Relaxed structures from a DFT study of one Mo atom on free-standing monolayer 1H-TaS2 with two S vacancies, one in each face and as close as they can be

They can include metastable forms and reference structures, such as a clean host or a free molecule. Learned potentials proposed many of the starting structures, and made any amorphous part.

A slab (MoS30Ta16, net moment 2 μB), relaxed in rev-vdW-DF2:
47
Lattice="13.3021 0 0 -6.6511 11.52 0 0 0 17" pbc="T T F"
S -1.649 3.096 6.72
S 3.247 11.313 6.836
S 1.659 2.839 6.941
S 8.242 2.88 6.994
S 0.034 5.766 7.037
S 9.92 5.82 7.039
S -3.265 11.427 6.951
S 4.969 2.894 7.077
S 3.359 5.704 7.131
S 6.621 5.788 7.115
S -1.644 8.629 7.074
S 1.693 8.566 7.077
S 8.231 8.725 7.138
S 0.02 11.492 7.059
S 5.091 8.71 7.175
Ta 11.365 1.192 8.059
Ta 1.8 0.948 8.437
Ta 8.396 0.982 8.54
Ta 0.002 3.805 8.523
Ta 9.96 3.814 8.499
Ta 4.995 0.955 8.592
Ta 3.262 3.725 8.65
Ta 6.646 3.827 8.64
Ta -1.642 6.685 8.604
Ta -3.325 9.569 8.625
Ta 0.056 9.564 8.628
Ta 3.335 9.558 8.636
Ta 1.668 6.662 8.662
Ta 4.97 6.705 8.706
Ta 8.313 6.736 8.663
Ta 6.676 9.667 8.831
S 10.276 0.025 10.045
Mo -0.367 0.823 9.975
S 11.617 2.858 10.042
S 6.727 -0.001 10.134
S 8.343 2.844 10.13
S 9.98 5.704 10.145
S -3.349 11.509 10.127
S 1.454 2.636 10.227
S 4.977 2.84 10.189
S -0.012 5.664 10.164
S 3.314 5.66 10.223
S 6.654 5.743 10.223
S -1.644 8.612 10.176
S 1.702 8.604 10.218
S -4.979 8.673 10.273
S 5.018 8.666 10.28

A slab (MoS30Ta16, net moment 3 μB), relaxed in rev-vdW-DF2:
47
Lattice="13.3021 0 0 -6.6511 11.52 0 0 0 17" pbc="T T F"
S 4.769 8.526 6.719
S -4.754 8.665 6.827
S 10.032 0.015 6.945
S -1.63 2.984 6.954
S 3.3 5.673 7.007
S 6.68 5.689 6.955
S -3.322 5.793 7.026
S 6.687 0.053 7.123
S 1.619 2.749 7.13
S 4.967 2.826 7.122
S 8.307 2.841 7.079
S -0.016 5.792 7.057
S 1.633 8.638 7.052
S -1.608 8.687 7.084
S 3.205 0.048 7.174
Ta 6.587 9.21 8.027
Ta 11.616 1.086 8.431
Ta 5.015 6.669 8.487
Ta 8.247 6.742 8.524
Ta 3.347 9.628 8.52
Ta 8.446 0.942 8.644
Ta 0.041 3.872 8.613
Ta 6.661 3.871 8.627
Ta 9.963 3.88 8.582
Ta 1.687 6.678 8.606
Ta -1.685 6.753 8.624
Ta -3.292 9.629 8.63
Ta 5.012 0.93 8.704
Ta 3.295 3.852 8.651
Ta 0.051 9.638 8.662
Ta 1.582 0.953 8.837
Mo 6.17 10.755 9.941
S 5.015 8.613 10.012
S 8.136 8.865 10.032
S -1.651 2.877 10.101
S 6.662 5.8 10.137
S 9.92 5.827 10.145
S 1.749 8.65 10.15
S 6.75 0.038 10.227
S 4.992 2.883 10.2
S 8.346 2.877 10.169
S -0.005 5.8 10.181
S 3.382 5.784 10.16
S -1.652 8.674 10.208
S 3.674 11.463 10.22
S 3.284 0.002 10.281
S 1.628 2.872 10.272

A slab (MoS30Ta16, net moment 2 μB), relaxed in rev-vdW-DF2:
47
Lattice="13.3021 0 0 -6.6511 11.52 0 0 0 17" pbc="T T F"
S 3.133 11.394 6.721
S -1.541 3.04 6.836
S -4.891 8.628 6.947
S 5.002 8.65 6.933
S 6.556 0.009 7.044
S 8.265 2.932 6.994
S 1.664 8.598 7.033
S 3.195 0.019 7.139
S 4.935 2.882 7.112
S -3.305 5.75 7.06
S 3.375 5.75 7.13
S 0.065 5.76 7.071
S 6.615 5.758 7.073
S -1.659 8.623 7.073
S 1.638 2.747 7.171
Ta 11.293 1.069 8.065
Ta 6.708 9.47 8.43
Ta 8.317 0.977 8.501
Ta 9.987 3.748 8.54
Ta 3.341 9.61 8.52
Ta 0.027 3.845 8.633
Ta 6.644 3.841 8.637
Ta -1.61 6.681 8.625
Ta 8.301 6.712 8.588
Ta 5.045 6.822 8.646
Ta -3.312 9.603 8.626
Ta 0.034 9.582 8.603
Ta 4.957 0.947 8.663
Ta 3.313 3.852 8.702
Ta 1.697 6.735 8.658
Ta 1.602 0.899 8.831
S 9.973 0.022 10.044
S 11.754 2.6 10.042
Mo 5.744 11.401 9.979
S 6.686 0.013 10.141
S 8.345 2.865 10.129
S 10 5.69 10.128
S 8.294 8.658 10.126
S 4.99 2.878 10.221
S 0.037 5.733 10.219
S 3.391 5.811 10.218
S 6.666 5.779 10.187
S -1.644 8.63 10.175
S 1.73 8.688 10.164
S 5.077 8.926 10.226
S 1.641 2.834 10.279
S -3.366 11.486 10.272

A slab (MoS30Ta16, net moment 2 μB), relaxed in rev-vdW-DF2:
47
Lattice="13.3021 0 0 -6.6511 11.52 0 0 0 17" pbc="T T F"
S 1.64 2.835 6.718
S -3.36 11.489 6.727
S 4.988 2.879 6.783
S 0.033 5.739 6.786
S 3.391 5.814 6.775
S 6.662 5.785 6.816
S -1.642 8.629 6.824
S 1.72 8.696 6.839
S 5.084 8.943 6.77
S 6.687 0.022 6.855
S 8.342 2.866 6.872
S 9.999 5.683 6.867
S 8.299 8.655 6.875
S 9.965 0.027 6.966
S 11.746 2.604 6.958
Mo 5.738 11.435 7.03
Ta 1.606 0.892 8.166
Ta 4.961 0.943 8.341
Ta 3.312 3.859 8.295
Ta 1.705 6.74 8.338
Ta 0.028 3.844 8.364
Ta 6.648 3.844 8.365
Ta -1.628 6.688 8.374
Ta 8.311 6.705 8.412
Ta 5.036 6.827 8.351
Ta -3.312 9.609 8.378
Ta 0.014 9.602 8.398
Ta 8.303 0.986 8.506
Ta 9.974 3.753 8.467
Ta 3.346 9.608 8.477
Ta 6.719 9.491 8.556
Ta 11.28 1.078 8.949
S 1.638 2.747 9.824
S 3.193 0.022 9.865
S 4.929 2.886 9.886
S -3.307 5.748 9.949
S 0.063 5.767 9.918
S 3.374 5.754 9.871
S 6.61 5.768 9.924
S -1.658 8.621 9.932
S 6.554 0.014 9.97
S 8.258 2.937 10.017
S -4.896 8.626 10.047
S 1.656 8.603 9.961
S 5.011 8.661 10.056
S -1.538 3.05 10.166
S 3.125 11.39 10.282

A slab (S30Ta16), relaxed in rev-vdW-DF2:
46
Lattice="13.3021 0 0 -6.6511 11.52 0 0 0 17" pbc="T T F"
S 6.658 0.002 6.903
S 10.053 0.034 6.949
S 1.658 2.808 6.948
S 11.654 2.807 6.949
S 8.343 2.87 6.947
S -3.318 5.763 6.904
S 0.009 5.755 6.943
S 3.332 5.763 6.914
S -1.658 8.645 6.941
S 1.677 8.646 6.943
S 5.054 8.691 6.947
S 3.26 0.031 6.951
S 4.977 2.873 6.954
S 6.658 5.784 6.955
S 8.26 8.691 6.95
Ta 1.625 0.935 8.5
Ta 5.044 0.939 8.5
Ta 8.278 0.943 8.5
Ta 11.694 0.935 8.5
Ta 0.004 3.814 8.5
Ta 6.676 3.831 8.5
Ta 3.337 3.878 8.5
Ta 9.98 3.889 8.5
Ta -1.673 6.709 8.5
Ta 1.689 6.712 8.5
Ta 4.966 6.702 8.5
Ta 8.367 6.694 8.5
Ta -3.326 9.607 8.5
Ta 0.011 9.625 8.5
Ta 3.355 9.619 8.5
Ta 6.66 9.656 8.5
S 3.261 0.031 10.049
S 4.977 2.873 10.046
S 6.658 5.784 10.045
S 8.26 8.691 10.049
S 6.658 0.002 10.097
S 10.053 0.034 10.051
S 1.658 2.808 10.053
S 11.654 2.807 10.051
S 8.343 2.87 10.054
S -3.318 5.763 10.096
S 0.009 5.755 10.057
S 3.332 5.763 10.086
S -1.659 8.645 10.059
S 1.678 8.646 10.057
S 5.055 8.691 10.052
